Relaxed structures from a DFT study of dicobalt hexacarbonyl tert-butylacetylene adsorbed on chlorinated monoclinic HfO2(-111), with 2.3 terminal Cl and 6.9 bridging Cl per nm²

They can include metastable forms and reference structures, such as a clean host or a free molecule. Learned potentials proposed many of the starting structures, and made any amorphous part.

A slab (C12Cl24Co2H10Hf36O66), relaxed in r2SCAN+rVV10 with the first 42 atoms held:
150
Lattice="11.8704 0 0 -4.9449 11.0328 0 0 0 35" pbc="T T F"
Cl 4.511 2.11 5
Cl -1.092 5.788 5.001
Cl 5.171 9.465 5
Cl -0.351 2.509 5.469
Cl 5.913 6.187 5.468
Cl 0.31 9.863 5.469
Cl 7.944 3.608 5.684
Cl 2.34 7.286 5.684
Cl -3.265 10.963 5.684
Cl 7.888 0.628 5.99
Cl 2.283 4.305 5.99
Cl -3.322 7.982 5.99
O 10.39 0.469 7.192
Hf 9.594 2.335 7.177
O 4.785 4.146 7.191
Hf 3.989 6.012 7.177
O -0.821 7.824 7.192
Hf -1.616 9.69 7.177
Hf 3.752 2.41 7.281
Hf -1.853 6.087 7.281
Hf 4.412 9.765 7.281
O 4.139 0.48 7.472
O -1.466 4.158 7.473
O 4.799 7.835 7.473
Hf 6.124 0.074 7.667
Hf 0.519 3.752 7.667
Hf 6.784 7.429 7.666
O 1.78 2.051 7.759
O 8.045 5.729 7.76
O 2.44 9.406 7.759
Hf 0.452 0.42 7.875
Hf 6.717 4.098 7.874
Hf 1.112 7.775 7.874
O 5.896 2.092 8.122
O 0.29 5.77 8.122
O 6.556 9.447 8.122
O -0.585 2.196 8.509
O 5.681 5.873 8.509
O 0.076 9.551 8.509
O 8.383 2.891 8.671
O 2.777 6.569 8.671
O -2.828 10.246 8.671
O 3.76 2.922 9.388
O -1.845 6.598 9.388
O 4.42 10.276 9.389
O 6.625 0.19 9.747
O 1.019 3.869 9.747
O 7.284 7.545 9.747
O 0.229 0.289 9.985
O 6.495 3.967 9.986
O 0.89 7.644 9.986
Hf 5.439 2.032 10.284
Hf -0.166 5.71 10.284
Hf 6.099 9.387 10.283
O 4.193 0.409 10.449
O -1.414 4.087 10.451
O 4.852 7.764 10.452
Hf -0.274 2.316 10.622
Hf 5.993 5.993 10.623
Hf 0.388 9.67 10.622
Hf 8.527 3.477 10.668
Hf 2.922 7.154 10.669
Hf -2.682 10.832 10.665
O 9.672 1.691 10.829
O 4.068 5.369 10.829
O -1.537 9.046 10.827
Hf 8.428 0.062 10.982
Hf 2.824 3.74 10.982
Hf -2.781 7.416 10.98
O 1.755 1.82 11.293
O 8.02 5.497 11.296
O 2.416 9.174 11.297
O 7.238 1.908 11.517
O 1.634 5.586 11.519
O -3.971 9.264 11.514
O 4.495 2.84 11.885
O -1.107 6.522 11.883
O 5.158 10.198 11.884
O -0.124 2.904 12.641
O 6.143 6.583 12.644
O 0.541 10.263 12.641
O 8.844 3.584 12.75
O -2.363 10.942 12.748
O 3.24 7.264 12.753
O 7.977 0.002 13.147
O 2.37 3.678 13.146
O -3.235 7.356 13.144
Hf 1.549 1.678 13.407
Hf 7.812 5.354 13.414
Hf 2.209 9.033 13.415
O 0.21 0.058 13.509
O 6.471 3.737 13.506
O 0.87 7.414 13.507
Hf 7.731 2.024 13.574
Hf 2.127 5.699 13.576
Hf -3.474 9.376 13.568
O 9.717 1.622 13.812
O 4.112 5.3 13.805
O -1.488 8.976 13.799
Hf 4.498 3.368 13.992
Hf -1.103 7.046 13.988
Hf 5.161 10.725 13.985
O 3.46 1.627 14.123
Hf -1.354 3.445 14.138
O -2.14 5.306 14.107
Hf 4.911 7.12 14.138
O 4.125 8.985 14.118
Hf -0.688 10.799 14.135
Cl 5.982 1.472 15.269
Cl 0.377 5.149 15.269
Cl 6.646 8.823 15.265
Cl 0.323 2.174 15.603
Cl 6.577 5.847 15.611
Cl 0.971 9.525 15.609
Cl 8.584 3.263 15.801
Cl 2.985 6.939 15.811
Cl -2.619 10.593 15.794
Cl 3.768 3.68 16.28
Cl -1.843 7.337 16.279
Cl 4.454 11.025 16.291
H 0.226 0.075 17.433
O 4.186 0.855 18.176
H 7.623 8.232 18.157
C 0.461 0.188 18.477
O 1.068 4.01 18.477
H -1.946 9.204 18.573
C 3.18 1.038 18.691
C 1.309 2.969 18.881
O 9.858 3.01 18.851
C 7.458 8.137 19.233
C 10.379 2.104 19.316
H 6.39 8.233 19.435
Co 1.655 1.331 19.499
H 7.773 7.136 19.536
C -2.115 9.03 19.637
C -4.064 10.551 19.558
O 4.109 9.797 19.705
C 4.968 10.543 19.815
H -1.796 8.01 19.864
Co 11.211 0.672 19.98
C -3.598 9.193 19.998
H -1.495 9.72 20.21
C 2.245 1.514 21.171
C -3.778 9.006 21.504
C 11.254 0.836 21.755
H -3.381 8.036 21.811
H 7.038 9.047 21.78
H -3.248 9.782 22.06
O 2.632 1.609 22.241
O 11.287 0.938 22.892

A slab (C12Cl24Co2H10Hf36O66), relaxed in r2SCAN+rVV10 with the first 42 atoms held:
150
Lattice="11.8704 0 0 -4.9449 11.0328 0 0 0 35" pbc="T T F"
Cl 4.511 2.11 5
Cl -1.092 5.788 5.001
Cl 5.171 9.465 5
Cl -0.351 2.509 5.469
Cl 5.913 6.187 5.468
Cl 0.31 9.863 5.469
Cl 7.944 3.608 5.684
Cl 2.34 7.286 5.684
Cl -3.265 10.963 5.684
Cl 7.888 0.628 5.99
Cl 2.283 4.305 5.99
Cl -3.322 7.982 5.99
O 10.39 0.469 7.192
Hf 9.594 2.335 7.177
O 4.785 4.146 7.191
Hf 3.989 6.012 7.177
O -0.821 7.824 7.192
Hf -1.616 9.69 7.177
Hf 3.752 2.41 7.281
Hf -1.853 6.087 7.281
Hf 4.412 9.765 7.281
O 4.139 0.48 7.472
O -1.466 4.158 7.473
O 4.799 7.835 7.473
Hf 6.124 0.074 7.667
Hf 0.519 3.752 7.667
Hf 6.784 7.429 7.666
O 1.78 2.051 7.759
O 8.045 5.729 7.76
O 2.44 9.406 7.759
Hf 0.452 0.42 7.875
Hf 6.717 4.098 7.874
Hf 1.112 7.775 7.874
O 5.896 2.092 8.122
O 0.29 5.77 8.122
O 6.556 9.447 8.122
O -0.585 2.196 8.509
O 5.681 5.873 8.509
O 0.076 9.551 8.509
O 8.383 2.891 8.671
O 2.777 6.569 8.671
O -2.828 10.246 8.671
O 3.759 2.922 9.388
O -1.846 6.599 9.388
O 4.419 10.276 9.388
O 6.624 0.19 9.747
O 1.018 3.869 9.748
O 7.283 7.545 9.747
O 0.229 0.289 9.985
O 6.494 3.967 9.986
O 0.89 7.644 9.986
Hf 5.438 2.032 10.284
Hf -0.167 5.71 10.284
Hf 6.098 9.387 10.283
O 4.192 0.409 10.449
O -1.414 4.087 10.451
O 4.851 7.764 10.452
Hf -0.274 2.316 10.622
Hf 5.992 5.993 10.624
Hf 0.387 9.67 10.623
Hf 8.527 3.477 10.668
Hf 2.922 7.154 10.669
Hf -2.682 10.832 10.666
O 9.671 1.691 10.829
O 4.067 5.369 10.829
O -1.538 9.047 10.827
Hf 8.427 0.062 10.981
Hf 2.824 3.74 10.982
Hf -2.781 7.417 10.981
O 1.754 1.821 11.294
O 8.019 5.497 11.296
O 2.415 9.175 11.297
O 7.237 1.908 11.516
O 1.633 5.586 11.519
O -3.972 9.265 11.514
O 4.493 2.839 11.885
O -1.108 6.522 11.883
O 5.157 10.198 11.883
O -0.125 2.906 12.641
O 6.141 6.582 12.644
O 0.539 10.264 12.641
O 8.844 3.585 12.749
O -2.365 10.943 12.749
O 3.239 7.264 12.753
O 7.977 0.002 13.146
O 2.369 3.678 13.147
O -3.236 7.356 13.144
Hf 1.547 1.679 13.408
Hf 7.81 5.354 13.414
Hf 2.207 9.033 13.415
O 0.207 0.059 13.508
O 6.47 3.737 13.505
O 0.868 7.414 13.507
Hf 7.73 2.024 13.573
Hf 2.125 5.7 13.576
Hf -3.477 9.376 13.568
O 9.717 1.623 13.812
O 4.11 5.299 13.807
O -1.49 8.977 13.799
Hf 4.498 3.367 13.993
Hf -1.105 7.047 13.99
Hf 5.159 10.725 13.984
O 3.458 1.627 14.125
Hf -1.355 3.446 14.137
O -2.142 5.307 14.109
Hf 4.909 7.12 14.139
O 4.122 8.985 14.119
Hf -0.691 10.799 14.136
Cl 5.984 1.465 15.266
Cl 0.375 5.153 15.271
Cl 6.643 8.825 15.265
Cl 0.324 2.181 15.603
Cl 6.579 5.85 15.609
Cl 0.967 9.522 15.609
Cl 8.579 3.263 15.799
Cl 2.985 6.936 15.813
Cl -2.627 10.594 15.794
Cl 3.792 3.676 16.288
Cl -1.85 7.341 16.28
Cl 4.45 11.026 16.291
H 0.193 0.143 17.446
O 4.168 0.778 18.191
H 7.369 8.311 18.259
C 0.419 0.278 18.49
O 1.197 4.078 18.455
H -2.144 9.16 18.617
C 3.169 1.01 18.701
O 9.966 3.25 18.782
C 1.392 3.029 18.863
C 10.431 2.324 19.265
C 7.214 8.254 19.339
Co 1.658 1.383 19.501
H 6.156 8.415 19.55
C -4.158 10.649 19.596
H 7.476 7.244 19.664
C -2.305 9.018 19.687
O 3.967 10.114 19.719
C 4.87 10.808 19.816
H -2.043 7.986 19.93
Co 11.177 0.864 19.966
C -3.77 9.277 20.067
H -1.635 9.681 20.235
C 2.247 1.566 21.173
C -3.939 9.139 21.579
C 11.215 1.066 21.737
H -3.6 8.155 21.906
H 6.884 9.253 21.868
H -3.355 9.894 22.11
O 2.632 1.662 22.244
O 11.246 1.192 22.872

A slab (C12Cl24Co2H10Hf36O66), relaxed in r2SCAN+rVV10 with the first 42 atoms held:
150
Lattice="11.8704 0 0 -4.9449 11.0328 0 0 0 35" pbc="T T F"
Cl 4.511 2.11 5
Cl -1.092 5.788 5.001
Cl 5.171 9.465 5
Cl -0.351 2.509 5.469
Cl 5.913 6.187 5.468
Cl 0.31 9.863 5.469
Cl 7.944 3.608 5.684
Cl 2.34 7.286 5.684
Cl -3.265 10.963 5.684
Cl 7.888 0.628 5.99
Cl 2.283 4.305 5.99
Cl -3.322 7.982 5.99
O 10.39 0.469 7.192
Hf 9.594 2.335 7.177
O 4.785 4.146 7.191
Hf 3.989 6.012 7.177
O -0.821 7.824 7.192
Hf -1.616 9.69 7.177
Hf 3.752 2.41 7.281
Hf -1.853 6.087 7.281
Hf 4.412 9.765 7.281
O 4.139 0.48 7.472
O -1.466 4.158 7.473
O 4.799 7.835 7.473
Hf 6.124 0.074 7.667
Hf 0.519 3.752 7.667
Hf 6.784 7.429 7.666
O 1.78 2.051 7.759
O 8.045 5.729 7.76
O 2.44 9.406 7.759
Hf 0.452 0.42 7.875
Hf 6.717 4.098 7.874
Hf 1.112 7.775 7.874
O 5.896 2.092 8.122
O 0.29 5.77 8.122
O 6.556 9.447 8.122
O -0.585 2.196 8.509
O 5.681 5.873 8.509
O 0.076 9.551 8.509
O 8.383 2.891 8.671
O 2.777 6.569 8.671
O -2.828 10.246 8.671
O 3.759 2.921 9.388
O -1.846 6.599 9.389
O 4.419 10.275 9.388
O 6.623 0.19 9.748
O 1.019 3.868 9.747
O 7.283 7.546 9.748
O 0.23 0.289 9.986
O 6.494 3.966 9.985
O 0.889 7.644 9.986
Hf 5.439 2.031 10.282
Hf -0.169 5.71 10.285
Hf 6.098 9.387 10.284
O 4.191 0.41 10.453
O -1.413 4.087 10.451
O 4.85 7.764 10.452
Hf -0.273 2.315 10.623
Hf 5.991 5.993 10.622
Hf 0.387 9.67 10.623
Hf 8.528 3.476 10.667
Hf 2.921 7.154 10.668
Hf -2.683 10.832 10.669
O 9.672 1.691 10.827
O 4.065 5.368 10.829
O -1.538 9.047 10.828
Hf 8.429 0.062 10.981
Hf 2.821 3.739 10.98
Hf -2.782 7.419 10.982
O 1.755 1.819 11.298
O 8.02 5.498 11.293
O 2.414 9.174 11.296
O 7.238 1.91 11.515
O 1.631 5.585 11.518
O -3.973 9.263 11.519
O 4.498 2.845 11.882
O -1.111 6.52 11.886
O 5.157 10.201 11.882
O -0.12 2.908 12.643
O 6.141 6.58 12.641
O 0.537 10.26 12.643
O 8.847 3.587 12.749
O 3.236 7.258 12.752
O -2.368 10.939 12.752
O 7.974 0.001 13.142
O 2.372 3.678 13.144
O -3.237 7.355 13.146
Hf 1.546 1.676 13.416
Hf 7.816 5.355 13.406
Hf 2.204 9.033 13.412
O 0.208 0.058 13.508
O 6.475 3.737 13.508
O 0.867 7.412 13.509
Hf 7.736 2.02 13.572
Hf 2.125 5.698 13.574
Hf -3.48 9.377 13.578
O 9.722 1.622 13.798
O 4.111 5.299 13.82
O -1.494 8.977 13.804
Hf 4.501 3.366 13.976
Hf -1.106 7.046 13.993
Hf 5.159 10.723 13.989
O 3.466 1.627 14.109
Hf -1.35 3.443 14.139
O -2.143 5.305 14.123
Hf 4.911 7.122 14.135
O 4.124 8.981 14.1
Hf -0.694 10.796 14.14
Cl 5.982 1.472 15.267
Cl 0.379 5.151 15.273
Cl 6.636 8.834 15.274
Cl 0.306 2.168 15.611
Cl 6.591 5.859 15.6
Cl 0.974 9.525 15.606
Cl 8.587 3.241 15.797
Cl 2.991 6.943 15.818
Cl -2.622 10.619 15.81
Cl 3.764 3.652 16.28
Cl -1.845 7.363 16.278
Cl 4.384 11.014 16.265
H 6.414 3.872 17.441
O -1.346 4.578 18.158
H 4.187 5.558 18.392
C 6.684 3.949 18.48
O 7.353 7.652 18.529
O 5.65 0.577 18.615
C 9.517 4.75 18.673
C 7.586 6.603 18.921
C 6.295 1.382 19.111
O 9.936 1.592 19.11
H 3.743 3.15 19.174
C 8.892 1.995 19.34
C 4.289 5.846 19.44
Co 7.955 4.993 19.502
H 4.941 6.718 19.503
C 6.139 4.242 19.67
Co 7.296 2.649 19.784
H 3.305 6.134 19.815
C 3.858 3.499 20.202
C 4.839 4.679 20.277
H 2.879 3.815 20.568
H 4.202 2.666 20.818
C 8.357 5.296 21.211
C 7.213 2.4 21.549
C 5.004 5.124 21.729
H 5.665 5.99 21.798
H 4.034 5.406 22.143
H 5.416 4.327 22.348
O 8.601 5.463 22.314
O 7.135 2.219 22.674

A slab (C12Cl24Co2H10Hf36O66), relaxed in r2SCAN+rVV10 with the first 42 atoms held:
150
Lattice="11.8704 0 0 -4.9449 11.0328 0 0 0 35" pbc="T T F"
Cl 4.511 2.11 5
Cl -1.092 5.788 5.001
Cl 5.171 9.465 5
Cl -0.351 2.509 5.469
Cl 5.913 6.187 5.468
Cl 0.31 9.863 5.469
Cl 7.944 3.608 5.684
Cl 2.34 7.286 5.684
Cl -3.265 10.963 5.684
Cl 7.888 0.628 5.99
Cl 2.283 4.305 5.99
Cl -3.322 7.982 5.99
O 10.39 0.469 7.192
Hf 9.594 2.335 7.177
O 4.785 4.146 7.191
Hf 3.989 6.012 7.177
O -0.821 7.824 7.192
Hf -1.616 9.69 7.177
Hf 3.752 2.41 7.281
Hf -1.853 6.087 7.281
Hf 4.412 9.765 7.281
O 4.139 0.48 7.472
O -1.466 4.158 7.473
O 4.799 7.835 7.473
Hf 6.124 0.074 7.667
Hf 0.519 3.752 7.667
Hf 6.784 7.429 7.666
O 1.78 2.051 7.759
O 8.045 5.729 7.76
O 2.44 9.406 7.759
Hf 0.452 0.42 7.875
Hf 6.717 4.098 7.874
Hf 1.112 7.775 7.874
O 5.896 2.092 8.122
O 0.29 5.77 8.122
O 6.556 9.447 8.122
O -0.585 2.196 8.509
O 5.681 5.873 8.509
O 0.076 9.551 8.509
O 8.383 2.891 8.671
O 2.777 6.569 8.671
O -2.828 10.246 8.671
O 3.761 2.922 9.388
O -1.846 6.599 9.389
O 4.42 10.276 9.39
O 6.624 0.19 9.748
O 1.019 3.868 9.747
O 7.284 7.545 9.748
O 0.229 0.289 9.985
O 6.494 3.966 9.986
O 0.89 7.645 9.986
Hf 5.44 2.03 10.283
Hf -0.168 5.71 10.285
Hf 6.098 9.387 10.284
O 4.192 0.409 10.448
O -1.414 4.087 10.45
O 4.851 7.764 10.451
Hf -0.275 2.316 10.623
Hf 5.993 5.993 10.623
Hf 0.387 9.67 10.622
Hf 8.527 3.477 10.668
Hf 2.923 7.155 10.668
Hf -2.682 10.832 10.665
O 9.672 1.691 10.829
O 4.067 5.367 10.829
O -1.538 9.047 10.828
Hf 8.43 0.061 10.984
Hf 2.823 3.739 10.979
Hf -2.78 7.415 10.982
O 1.753 1.821 11.293
O 8.02 5.497 11.296
O 2.414 9.175 11.298
O 7.238 1.907 11.517
O 1.633 5.586 11.517
O -3.97 9.265 11.515
O 4.492 2.833 11.885
O -1.108 6.52 11.884
O 5.157 10.196 11.886
O -0.125 2.906 12.643
O 6.14 6.581 12.642
O 0.538 10.266 12.642
O 8.845 3.586 12.751
O 3.239 7.265 12.752
O -2.363 10.948 12.751
O 7.976 0.001 13.149
O 2.371 3.678 13.145
O -3.236 7.355 13.145
Hf 1.544 1.68 13.407
Hf 7.81 5.355 13.415
Hf 2.206 9.033 13.414
O 0.21 0.06 13.508
O 6.47 3.734 13.502
O 0.867 7.415 13.509
Hf 7.734 2.023 13.574
Hf 2.125 5.701 13.571
Hf -3.478 9.377 13.567
O 9.719 1.621 13.81
O 4.11 5.299 13.806
O -1.492 8.978 13.799
Hf 4.499 3.368 13.982
Hf -1.106 7.047 13.996
Hf 5.161 10.723 13.995
O 3.449 1.632 14.145
Hf -1.357 3.445 14.14
O -2.143 5.308 14.115
Hf 4.91 7.121 14.139
O 4.118 8.985 14.122
Hf -0.695 10.8 14.133
Cl 5.983 1.464 15.262
Cl 0.379 5.141 15.263
Cl 6.643 8.819 15.251
Cl 0.313 2.164 15.607
Cl 6.582 5.849 15.606
Cl 0.965 9.521 15.61
Cl 8.582 3.257 15.804
Cl 2.981 6.933 15.812
Cl -2.621 10.581 15.809
Cl 3.831 3.701 16.291
Cl -1.818 7.343 16.29
Cl 4.458 11.024 16.297
H 2.388 1.741 17.419
H 4.912 0.37 18.098
O 7.07 9.548 18.316
C 2.248 1.624 18.479
O 0.835 5.032 18.535
H -1.75 9.587 18.57
O 10.403 2.632 18.658
C -4.539 10.541 18.821
C -0.601 1.992 19.042
C 1.389 4.218 19.116
C 5.112 0.445 19.17
H 5.459 1.456 19.385
H 0.973 10.783 19.417
Co 0.785 1.025 19.606
C 2.755 1.029 19.565
C -1.509 9.687 19.63
O 4.942 4.101 19.698
C 3.91 3.616 19.779
Co 2.312 2.918 19.919
H -0.686 9.005 19.855
C 3.853 0.091 19.977
H -2.377 9.378 20.214
C 0.478 0.567 21.303
C 4.139 0.197 21.474
H 4.49 1.197 21.734
C 2.1 3.049 21.682
H -0.036 10.51 21.761
H -1.703 11.019 22.059
O 0.297 0.248 22.384
O 1.959 3.123 22.813
